Relaxed structures from a DFT study of cyclo[CCHCHCHCH] adsorbed on Ni/Si-terminated NiSi(111)

They can include metastable forms and reference structures, such as a clean host or a free molecule. Learned potentials proposed many of the starting structures, and made any amorphous part.

A slab (C5H4Ni42Si48), relaxed in rev-vdW-DF2 with the first 51 atoms held:
99
Lattice="12.2077 0 0 -3.6401 9.4845 0 0 0 25" pbc="T T F"
Si 10.925 0.632 6
Si 5.643 3.794 6
Si 0.36 6.955 6
Ni 10.224 2.833 6.214
Ni 4.942 5.995 6.214
Ni -0.341 9.156 6.214
Si 5.426 0.475 6.349
Si 0.144 3.637 6.349
Si 7.069 6.798 6.349
Si 1.746 1.488 6.425
Si 8.671 4.65 6.425
Si 3.389 7.811 6.425
Ni 3.874 2.291 6.56
Ni -1.409 5.453 6.56
Ni 5.516 8.614 6.56
Si 8.455 1.331 6.774
Si 3.172 4.492 6.774
Si -2.11 7.654 6.774
Ni 6.365 2.25 7.511
Ni 1.083 5.412 7.511
Ni 8.008 8.573 7.511
Ni -0.119 1.743 7.78
Ni 6.806 4.905 7.78
Ni 1.523 8.066 7.78
Si 9.998 2.662 8.517
Si 4.716 5.824 8.517
Si -0.567 8.985 8.517
Ni 2.372 1.702 8.731
Ni 9.297 4.863 8.731
Ni 4.015 8.025 8.731
Si 6.102 0.357 8.942
Si 4.499 2.505 8.866
Si 0.82 3.518 8.942
Si -0.783 5.667 8.866
Si 7.745 6.68 8.942
Si 6.142 8.828 8.866
Ni 8.229 1.16 9.077
Ni 2.947 4.321 9.077
Ni -2.336 7.483 9.077
Si 0.603 0.2 9.291
Si 7.528 3.361 9.291
Si 2.246 6.522 9.291
Ni 10.721 1.119 10.028
Ni 5.438 4.28 10.028
Ni 0.156 7.441 10.028
Ni 4.236 0.612 10.296
Ni -1.046 3.773 10.296
Ni 5.879 6.934 10.296
Si 2.147 1.531 11.033
Si 9.072 4.692 11.033
Si 3.789 7.854 11.033
Ni 1.442 3.721 11.215
Ni 8.372 6.901 11.239
Ni 6.717 0.55 11.252
Si 8.857 1.334 11.418
Si 3.564 4.5 11.412
Si -1.697 7.671 11.413
Si 5.161 2.372 11.468
Si -0.096 5.522 11.494
Si 6.816 8.701 11.48
Ni 0.377 0.006 11.588
Ni 7.315 3.168 11.578
Ni 2.039 6.335 11.585
Si 6.653 5.391 11.725
Si -0.297 2.233 11.795
Si 1.286 8.555 11.784
Ni 9.798 3.126 12.527
Ni 4.468 6.25 12.572
Ni -0.832 9.473 12.558
Ni -1.976 5.773 12.846
Ni 4.92 8.898 12.846
Ni 3.296 2.642 12.883
Si 6.521 0.19 13.635
Si 1.286 3.497 13.62
Si 8.208 6.608 13.641
Ni 5.801 2.449 13.667
Ni 0.483 5.734 13.725
Ni 7.339 8.808 13.731
Si 7.923 3.127 13.941
Ni 6.549 4.962 13.875
Si 0.898 0.052 13.954
Si 9.525 1.205 14.005
Ni -0.494 1.876 13.985
Si 4.407 4.287 14.025
Si 2.562 6.713 13.989
Si -1.139 7.562 14.047
Ni 1 8.283 13.975
Si -1.053 4.093 14.225
Si 5.79 7.174 14.246
Si 4.168 0.978 14.251
C 3.582 6.283 15.502
H 2.888 4.249 16.045
C 3.745 4.925 15.957
C 4.746 7.037 15.992
H 4.603 8.101 16.23
C 4.856 4.915 16.925
C 5.424 6.144 16.962
H 5.178 4.033 17.476
H 6.286 6.441 17.558

A slab (C5H4Ni42Si48), relaxed in rev-vdW-DF2 with the first 51 atoms held:
99
Lattice="12.2077 0 0 -3.6401 9.4845 0 0 0 25" pbc="T T F"
Si 10.925 0.632 6
Si 5.643 3.794 6
Si 0.36 6.955 6
Ni 10.224 2.833 6.214
Ni 4.942 5.995 6.214
Ni -0.341 9.156 6.214
Si 5.426 0.475 6.349
Si 0.144 3.637 6.349
Si 7.069 6.798 6.349
Si 1.746 1.488 6.425
Si 8.671 4.65 6.425
Si 3.389 7.811 6.425
Ni 3.874 2.291 6.56
Ni -1.409 5.453 6.56
Ni 5.516 8.614 6.56
Si 8.455 1.331 6.774
Si 3.172 4.492 6.774
Si -2.11 7.654 6.774
Ni 6.365 2.25 7.511
Ni 1.083 5.412 7.511
Ni 8.008 8.573 7.511
Ni -0.119 1.743 7.78
Ni 6.806 4.905 7.78
Ni 1.523 8.066 7.78
Si 9.998 2.662 8.517
Si 4.716 5.824 8.517
Si -0.567 8.985 8.517
Ni 2.372 1.702 8.731
Ni 9.297 4.863 8.731
Ni 4.015 8.025 8.731
Si 6.102 0.357 8.942
Si 4.499 2.505 8.866
Si 0.82 3.518 8.942
Si -0.783 5.667 8.866
Si 7.745 6.68 8.942
Si 6.142 8.828 8.866
Ni 8.229 1.16 9.077
Ni 2.947 4.321 9.077
Ni -2.336 7.483 9.077
Si 0.603 0.2 9.291
Si 7.528 3.361 9.291
Si 2.246 6.522 9.291
Ni 10.721 1.119 10.028
Ni 5.438 4.28 10.028
Ni 0.156 7.441 10.028
Ni 4.236 0.612 10.296
Ni -1.046 3.773 10.296
Ni 5.879 6.934 10.296
Si 2.147 1.531 11.033
Si 9.072 4.692 11.033
Si 3.789 7.854 11.033
Ni 1.447 3.717 11.242
Ni 6.704 0.561 11.265
Ni 8.348 6.884 11.26
Si 8.852 1.324 11.411
Si 5.134 2.379 11.446
Si 3.57 4.518 11.392
Si -1.707 7.664 11.422
Ni 7.306 3.151 11.548
Si -0.128 5.525 11.496
Ni 2.005 6.323 11.543
Si 6.816 8.701 11.47
Ni 0.382 0.005 11.584
Si -0.303 2.222 11.791
Si 6.611 5.369 11.797
Si 1.306 8.54 11.8
Ni 9.799 3.116 12.491
Ni 4.463 6.275 12.575
Ni -0.803 9.467 12.553
Ni 4.933 8.924 12.843
Ni 3.308 2.675 12.93
Ni -2.012 5.771 12.868
Ni 5.788 2.444 13.602
Si 6.556 0.197 13.658
Si 1.266 3.459 13.65
Ni 0.414 5.676 13.728
Si 8.18 6.62 13.665
Ni 7.353 8.829 13.72
Si 2.524 6.427 13.843
Si 7.928 3.113 13.885
Si 0.923 0.015 13.951
Si 9.53 1.221 14.024
Ni -0.479 1.846 13.985
Ni 6.523 4.944 13.993
Si -1.096 7.557 14.045
Ni 1.094 8.198 14.003
Si 4.232 4.438 14.095
Si 4.221 0.93 14.216
Si -1.104 4.04 14.241
Si 5.794 7.233 14.218
C 5.119 5.128 15.63
C 5.131 6.615 15.969
H 4.157 7.114 16.108
H 6.33 3.478 16.47
C 6.091 4.541 16.454
C 6.084 6.741 17.078
C 6.657 5.526 17.337
H 6.306 7.682 17.58
H 7.437 5.327 18.071

A slab (C5H4Ni42Si48), relaxed in rev-vdW-DF2 with the first 51 atoms held:
99
Lattice="12.2077 0 0 -3.6401 9.4845 0 0 0 25" pbc="T T F"
Si 10.925 0.632 6
Si 5.643 3.794 6
Si 0.36 6.955 6
Ni 10.224 2.833 6.214
Ni 4.942 5.995 6.214
Ni -0.341 9.156 6.214
Si 5.426 0.475 6.349
Si 0.144 3.637 6.349
Si 7.069 6.798 6.349
Si 1.746 1.488 6.425
Si 8.671 4.65 6.425
Si 3.389 7.811 6.425
Ni 3.874 2.291 6.56
Ni -1.409 5.453 6.56
Ni 5.516 8.614 6.56
Si 8.455 1.331 6.774
Si 3.172 4.492 6.774
Si -2.11 7.654 6.774
Ni 6.365 2.25 7.511
Ni 1.083 5.412 7.511
Ni 8.008 8.573 7.511
Ni -0.119 1.743 7.78
Ni 6.806 4.905 7.78
Ni 1.523 8.066 7.78
Si 9.998 2.662 8.517
Si 4.716 5.824 8.517
Si -0.567 8.985 8.517
Ni 2.372 1.702 8.731
Ni 9.297 4.863 8.731
Ni 4.015 8.025 8.731
Si 6.102 0.357 8.942
Si 4.499 2.505 8.866
Si 0.82 3.518 8.942
Si -0.783 5.667 8.866
Si 7.745 6.68 8.942
Si 6.142 8.828 8.866
Ni 8.229 1.16 9.077
Ni 2.947 4.321 9.077
Ni -2.336 7.483 9.077
Si 0.603 0.2 9.291
Si 7.528 3.361 9.291
Si 2.246 6.522 9.291
Ni 10.721 1.119 10.028
Ni 5.438 4.28 10.028
Ni 0.156 7.441 10.028
Ni 4.236 0.612 10.296
Ni -1.046 3.773 10.296
Ni 5.879 6.934 10.296
Si 2.147 1.531 11.033
Si 9.072 4.692 11.033
Si 3.789 7.854 11.033
Ni 6.71 0.547 11.248
Ni 1.443 3.72 11.225
Ni 8.363 6.893 11.221
Si 8.857 1.322 11.421
Si 3.57 4.517 11.4
Si -1.703 7.676 11.414
Si 5.151 2.369 11.463
Ni 7.318 3.14 11.546
Si -0.119 5.524 11.502
Ni 2.007 6.318 11.519
Si 6.803 8.7 11.495
Ni 0.368 0.011 11.595
Si -0.303 2.232 11.794
Si 6.627 5.376 11.799
Si 1.294 8.542 11.81
Ni 9.793 3.127 12.511
Ni 4.44 6.272 12.612
Ni -0.825 9.478 12.569
Ni 3.29 2.668 12.894
Ni -1.994 5.776 12.86
Ni 4.905 8.935 12.883
Si 6.524 0.277 13.646
Si 1.284 3.492 13.646
Si 8.2 6.676 13.589
Ni 5.765 2.521 13.657
Ni 0.454 5.722 13.738
Si 2.518 6.653 13.762
Ni 7.313 8.831 13.771
Si 7.911 3.136 13.922
Si 0.892 0.033 13.965
Si 9.51 1.246 14.032
Ni -0.495 1.867 13.982
Ni 6.577 5.006 14.008
Si -1.122 7.569 14.04
Ni 1.036 8.3 14.028
Si 4.323 4.371 14.062
Si 4.172 1.009 14.247
Si -1.075 4.071 14.237
Si 5.762 7.22 14.266
C 5.545 5.978 15.682
C 4.312 5.113 15.926
H 3.351 5.616 16.103
C 6.57 5.388 16.447
H 7.592 5.763 16.511
C 4.722 4.137 16.94
C 6.052 4.29 17.22
H 4.053 3.387 17.36
H 6.647 3.664 17.883

A slab (C5H4Ni42Si48), relaxed in rev-vdW-DF2 with the first 51 atoms held:
99
Lattice="12.2077 0 0 -3.6401 9.4845 0 0 0 25" pbc="T T F"
Si 10.925 0.632 6
Si 5.643 3.794 6
Si 0.36 6.955 6
Ni 10.224 2.833 6.214
Ni 4.942 5.995 6.214
Ni -0.341 9.156 6.214
Si 5.426 0.475 6.349
Si 0.144 3.637 6.349
Si 7.069 6.798 6.349
Si 1.746 1.488 6.425
Si 8.671 4.65 6.425
Si 3.389 7.811 6.425
Ni 3.874 2.291 6.56
Ni -1.409 5.453 6.56
Ni 5.516 8.614 6.56
Si 8.455 1.331 6.774
Si 3.172 4.492 6.774
Si -2.11 7.654 6.774
Ni 6.365 2.25 7.511
Ni 1.083 5.412 7.511
Ni 8.008 8.573 7.511
Ni -0.119 1.743 7.78
Ni 6.806 4.905 7.78
Ni 1.523 8.066 7.78
Si 9.998 2.662 8.517
Si 4.716 5.824 8.517
Si -0.567 8.985 8.517
Ni 2.372 1.702 8.731
Ni 9.297 4.863 8.731
Ni 4.015 8.025 8.731
Si 6.102 0.357 8.942
Si 4.499 2.505 8.866
Si 0.82 3.518 8.942
Si -0.783 5.667 8.866
Si 7.745 6.68 8.942
Si 6.142 8.828 8.866
Ni 8.229 1.16 9.077
Ni 2.947 4.321 9.077
Ni -2.336 7.483 9.077
Si 0.603 0.2 9.291
Si 7.528 3.361 9.291
Si 2.246 6.522 9.291
Ni 10.721 1.119 10.028
Ni 5.438 4.28 10.028
Ni 0.156 7.441 10.028
Ni 4.236 0.612 10.296
Ni -1.046 3.773 10.296
Ni 5.879 6.934 10.296
Si 2.147 1.531 11.033
Si 9.072 4.692 11.033
Si 3.789 7.854 11.033
Ni 6.745 0.563 11.19
Ni 1.439 3.704 11.22
Si 8.872 1.322 11.404
Si 3.57 4.448 11.425
Si -0.091 5.533 11.437
Ni 8.342 6.889 11.371
Si -1.726 7.674 11.425
Si 5.159 2.348 11.513
Si 6.862 8.707 11.517
Ni 7.301 3.15 11.571
Ni 2.042 6.318 11.565
Ni 0.424 0.031 11.656
Si -0.345 2.231 11.756
Si 6.596 5.352 11.775
Si 1.376 8.552 11.751
Ni 9.735 3.117 12.522
Ni 4.476 6.254 12.484
Ni -0.749 9.447 12.547
Ni -1.969 5.727 12.789
Ni 3.25 2.542 12.938
Ni 4.975 8.918 12.852
Si 6.606 0.286 13.585
Si 1.224 3.455 13.603
Ni 5.719 2.498 13.732
Ni 0.463 5.655 13.68
Ni 7.508 8.816 13.793
Ni -0.616 1.98 13.919
Si 7.849 3.184 13.939
Si 8.29 6.281 13.918
Si -0.926 7.5 13.895
Ni 1.25 8.139 13.928
Si 1.281 0.802 13.989
Si 9.48 1.225 14.027
Ni 6.404 4.97 13.982
Si 2.601 6.277 13.952
Si 5.868 7.171 14.031
Si 4.206 4.377 14.059
Si 4.297 0.827 14.292
Si -1.161 4.144 14.259
C 8.69 7.617 15.142
C -2.054 7.964 15.353
C -2.13 9.423 15.813
C 7.964 8.447 16.079
H -1.699 7.326 16.196
H 2.38 0.357 16.335
H 6.948 8.273 16.436
C 0.21 0.012 16.488
H -0.11 0.843 17.117

A slab (C5H4Ni42Si48), relaxed in rev-vdW-DF2 with the first 51 atoms held:
99
Lattice="12.2077 0 0 -3.6401 9.4845 0 0 0 25" pbc="T T F"
Si 10.925 0.632 6
Si 5.643 3.794 6
Si 0.36 6.955 6
Ni 10.224 2.833 6.214
Ni 4.942 5.995 6.214
Ni -0.341 9.156 6.214
Si 5.426 0.475 6.349
Si 0.144 3.637 6.349
Si 7.069 6.798 6.349
Si 1.746 1.488 6.425
Si 8.671 4.65 6.425
Si 3.389 7.811 6.425
Ni 3.874 2.291 6.56
Ni -1.409 5.453 6.56
Ni 5.516 8.614 6.56
Si 8.455 1.331 6.774
Si 3.172 4.492 6.774
Si -2.11 7.654 6.774
Ni 6.365 2.25 7.511
Ni 1.083 5.412 7.511
Ni 8.008 8.573 7.511
Ni -0.119 1.743 7.78
Ni 6.806 4.905 7.78
Ni 1.523 8.066 7.78
Si 9.998 2.662 8.517
Si 4.716 5.824 8.517
Si -0.567 8.985 8.517
Ni 2.372 1.702 8.731
Ni 9.297 4.863 8.731
Ni 4.015 8.025 8.731
Si 6.102 0.357 8.942
Si 4.499 2.505 8.866
Si 0.82 3.518 8.942
Si -0.783 5.667 8.866
Si 7.745 6.68 8.942
Si 6.142 8.828 8.866
Ni 8.229 1.16 9.077
Ni 2.947 4.321 9.077
Ni -2.336 7.483 9.077
Si 0.603 0.2 9.291
Si 7.528 3.361 9.291
Si 2.246 6.522 9.291
Ni 10.721 1.119 10.028
Ni 5.438 4.28 10.028
Ni 0.156 7.441 10.028
Ni 4.236 0.612 10.296
Ni -1.046 3.773 10.296
Ni 5.879 6.934 10.296
Si 2.147 1.531 11.033
Si 9.072 4.692 11.033
Si 3.789 7.854 11.033
Ni 6.742 0.562 11.195
Ni 1.405 3.728 11.305
Ni 8.347 6.884 11.344
Si 8.875 1.353 11.418
Si 3.569 4.482 11.419
Si -0.109 5.556 11.398
Si -1.711 7.686 11.437
Si 5.169 2.357 11.507
Si 6.809 8.702 11.47
Ni -3.254 9.472 11.521
Ni 7.302 3.15 11.554
Ni 2.05 6.332 11.582
Si -0.348 2.198 11.803
Si 6.606 5.357 11.791
Si 1.353 8.562 11.766
Ni 4.511 6.282 12.523
Ni 9.736 3.151 12.591
Ni -0.81 9.442 12.657
Ni -1.957 5.791 12.793
Ni 4.942 8.928 12.841
Ni 3.273 2.577 12.862
Si 6.595 0.368 13.593
Ni 0.518 5.593 13.577
Ni 5.694 2.537 13.742
Si 1.231 3.361 13.688
Ni 7.426 8.826 13.677
Si 0.897 0.381 13.782
Si 8.141 6.53 13.843
Si 7.808 3.28 13.899
Ni 1.324 8.169 13.947
Si 9.436 1.219 14.018
Ni -0.641 1.957 14.015
Si 4.191 4.372 14.027
Ni 6.362 5.034 13.981
Si 2.623 6.278 13.957
Si -0.795 7.459 13.994
Si 5.816 7.258 14.248
Si 4.237 0.872 14.324
Si -1.167 4.185 14.273
C 9.536 6.209 15.048
C -1.843 7.319 15.629
C 9.973 4.956 15.76
H -2.362 8.275 15.813
H 9.181 4.219 15.984
C -1.114 6.732 16.775
C -1.364 5.408 16.867
H -0.458 7.313 17.423
H -0.941 4.726 17.604
